Relaxed structures: Cmcm TaB(001) on Fm-3m GeTe(100)

5 cells of TaB(001) on 4 of GeTe(100), with [010] along [011]; the film is strained by +2.8% and −3.0% in the plane and −0.1% along its normal. The learned potential PET-MAD placed the film on the substrate, for up to three pairs of terminations. DFT then relaxed up to 6 Å on each side of the interface, with the rest of the substrate held and the rest of the film rigid, and the same atoms of each slab alone.

The interface (40 B, 32 Ge, 40 Ta and 32 Te atoms), relaxed in r2SCAN+rVV10:
144
Lattice="-8.4071 0 0 -4.2036 -8.4071 0 0 0 48" pbc="T T F"
Te -8.406 -4.323 6.74
Te -4.203 -4.323 6.74
Te -8.406 -0.12 6.74
Te -4.203 -0.12 6.74
Ge -10.508 -6.139 6.912
Ge -6.304 -6.139 6.912
Ge -6.304 -1.935 6.912
Ge -2.101 -1.935 6.912
Ge -8.411 -8.316 9.575
Ge -4.208 -8.316 9.575
Ge -8.411 -4.112 9.575
Ge -4.208 -4.112 9.575
Te -10.508 -6.406 9.694
Te -6.305 -6.406 9.694
Te -6.305 -2.203 9.694
Te -2.101 -2.203 9.694
Ge -10.509 -6.305 12.717
Ge -6.305 -6.305 12.717
Te -8.407 -4.204 12.717
Te -4.204 -4.204 12.717
Ge -6.305 -2.102 12.717
Ge -2.102 -2.102 12.717
Te -4.204 0 12.717
Te 0 0 12.717
Te -10.509 -6.305 15.689
Te -6.305 -6.305 15.689
Ge -8.407 -4.204 15.689
Ge -4.204 -4.204 15.689
Te -6.305 -2.102 15.689
Te -2.102 -2.102 15.689
Ge -4.204 0 15.689
Ge 0 0 15.689
Ge -10.509 -6.305 18.662
Ge -6.305 -6.305 18.662
Te -8.407 -4.204 18.662
Te -4.204 -4.204 18.662
Ge -6.305 -2.102 18.662
Ge -2.102 -2.102 18.662
Te -4.204 0 18.662
Te 0 0 18.662
Te -10.509 -6.305 21.634
Te -6.305 -6.305 21.634
Ge -8.407 -4.204 21.634
Ge -4.204 -4.204 21.634
Te -6.305 -2.102 21.634
Te -2.102 -2.102 21.634
Ge -4.204 0 21.634
Ge 0 0 21.634
Ge -10.575 -6.117 24.438
Ge -6.327 -6.138 24.404
Ge -6.354 -1.903 24.44
Ge -2.141 -1.934 24.427
Te -8.419 -4.221 24.505
Te -4.204 -0.023 24.498
Te -4.21 -4.229 24.625
Te -0.018 -0.014 24.615
Te -6.934 -6.304 27.441
Te -5.703 -1.601 27.84
Te -9.952 -6.319 27.89
Te -1.522 -2.655 27.859
Ge -7.71 -3.943 28.495
Ge -3.482 -0.279 28.489
Ge -4.209 -8.054 29.075
Ge -4.213 -4.596 29.073
Ta -10.148 -8.025 30.111
Ta -10.15 -4.608 30.127
Ta -6.001 -6.327 30.249
Ta -5.946 -2.911 30.299
Ta -1.752 -1.317 30.301
B -3.524 -6.326 30.395
B -3.511 -3.006 30.45
B -7.72 -1.23 30.446
B -7.712 -8.018 30.461
B -7.705 -4.631 30.453
B -10.83 -6.318 31.813
B -6.642 -8.004 31.878
Ta -4.213 -7.974 31.916
Ta -8.42 -6.326 31.863
Ta -4.212 -4.667 31.912
B -6.638 -4.634 31.873
B -2.439 -2.988 31.87
Ta -8.407 -2.92 31.872
Ta -4.205 -1.312 31.869
B -6.642 -1.244 31.868
Ta -10.17 -7.998 33.429
Ta -10.168 -4.646 33.427
Ta -5.973 -2.953 33.45
Ta -1.769 -1.285 33.448
B -7.711 -8.007 33.474
Ta -5.973 -6.322 33.451
B -3.497 -6.322 33.492
B -7.71 -4.643 33.47
B -3.505 -2.961 33.49
B -7.702 -1.275 33.492
B -6.672 -8.003 35.035
Ta -4.214 -7.999 35.042
B -10.873 -6.322 35.026
Ta -8.414 -6.322 35.045
B -6.671 -4.64 35.035
Ta -4.213 -4.64 35.04
Ta -8.415 -2.961 35.042
B -2.469 -2.966 35.037
B -6.673 -1.271 35.036
Ta -4.213 -1.276 35.041
Ta -10.17 -8.008 36.611
B -7.703 -7.998 36.611
Ta -5.966 -6.327 36.611
B -3.499 -6.317 36.611
Ta -10.17 -4.646 36.611
B -7.703 -4.635 36.611
Ta -5.966 -2.964 36.611
B -3.499 -2.954 36.611
B -7.703 -1.272 36.611
Ta -1.763 -1.283 36.611
B -6.67 -8.006 38.17
Ta -4.201 -8.004 38.184
B -10.873 -6.325 38.17
Ta -8.404 -6.322 38.184
B -6.67 -4.643 38.17
Ta -4.201 -4.641 38.184
Ta -8.404 -2.96 38.184
B -2.466 -2.962 38.17
B -6.67 -1.28 38.17
Ta -4.201 -1.278 38.184
B -7.726 -8.006 39.731
B -3.522 -6.324 39.731
B -7.726 -4.643 39.731
B -3.522 -2.961 39.731
B -7.726 -1.28 39.731
Ta -10.165 -8.006 39.805
Ta -5.962 -6.325 39.805
Ta -10.165 -4.643 39.805
Ta -5.962 -2.962 39.805
Ta -1.758 -1.28 39.805
B -6.749 -8.005 41.238
B -10.952 -6.324 41.238
B -6.749 -4.643 41.238
B -2.545 -2.961 41.238
B -6.749 -1.28 41.238
Ta -4.155 -8.006 41.294
Ta -8.359 -6.325 41.294
Ta -4.155 -4.643 41.294
Ta -8.359 -2.962 41.294
Ta -4.155 -1.281 41.294

The strained slab of Cmcm TaB(001) alone (40 B and 40 Ta atoms), relaxed in r2SCAN+rVV10:
80
Lattice="-8.4071 0 0 -4.2036 -8.4071 0 0 0 24" pbc="T T F"
Ta -10.205 -8.001 6.557
B -7.627 -8.001 6.588
Ta -6.002 -6.32 6.557
B -3.424 -6.32 6.588
Ta -10.205 -4.638 6.557
B -7.627 -4.638 6.588
Ta -6.002 -2.957 6.557
B -3.424 -2.957 6.588
B -7.627 -1.275 6.589
Ta -1.798 -1.275 6.558
Ta -4.206 -7.994 8.025
Ta -8.41 -6.313 8.025
Ta -4.206 -4.631 8.025
Ta -8.41 -2.95 8.025
Ta -4.206 -1.268 8.025
B -6.635 -8.003 8.084
B -10.839 -6.322 8.084
B -6.635 -4.64 8.084
B -2.432 -2.959 8.084
B -6.635 -1.278 8.084
Ta -10.17 -8.005 9.634
B -7.697 -8.003 9.649
Ta -5.967 -6.324 9.634
B -3.493 -6.322 9.649
Ta -10.17 -4.643 9.634
B -7.697 -4.64 9.649
Ta -5.967 -2.961 9.634
B -3.493 -2.959 9.649
B -7.697 -1.277 9.649
Ta -1.763 -1.28 9.634
B -6.662 -8.002 11.22
Ta -4.197 -7.998 11.214
B -10.866 -6.32 11.22
Ta -8.401 -6.316 11.214
B -6.662 -4.639 11.22
Ta -4.197 -4.635 11.214
Ta -8.401 -2.953 11.214
B -2.459 -2.957 11.22
B -6.662 -1.276 11.22
Ta -4.197 -1.272 11.214
Ta -10.155 -8.006 12.783
B -7.688 -7.995 12.783
Ta -5.951 -6.325 12.783
B -3.484 -6.314 12.783
Ta -10.155 -4.643 12.783
B -7.688 -4.633 12.783
Ta -5.951 -2.962 12.783
B -3.484 -2.951 12.783
B -7.688 -1.27 12.783
Ta -1.748 -1.28 12.783
B -6.655 -8.003 14.343
B -10.859 -6.322 14.343
B -6.655 -4.641 14.343
B -2.451 -2.959 14.343
B -6.655 -1.278 14.343
Ta -4.186 -8.001 14.357
Ta -8.389 -6.32 14.357
Ta -4.186 -4.638 14.357
Ta -8.389 -2.957 14.357
Ta -4.186 -1.276 14.357
B -7.711 -8.003 15.903
B -3.507 -6.322 15.903
B -7.711 -4.64 15.903
B -3.508 -2.959 15.903
B -7.711 -1.277 15.903
Ta -10.151 -8.003 15.977
Ta -5.947 -6.322 15.977
Ta -10.151 -4.641 15.977
Ta -5.947 -2.959 15.977
Ta -1.744 -1.278 15.977
B -6.734 -8.003 17.41
B -10.937 -6.321 17.41
B -6.734 -4.64 17.41
B -2.53 -2.959 17.41
B -6.734 -1.277 17.41
Ta -4.14 -8.004 17.466
Ta -8.344 -6.322 17.466
Ta -4.14 -4.641 17.466
Ta -8.344 -2.959 17.466
Ta -4.14 -1.278 17.466
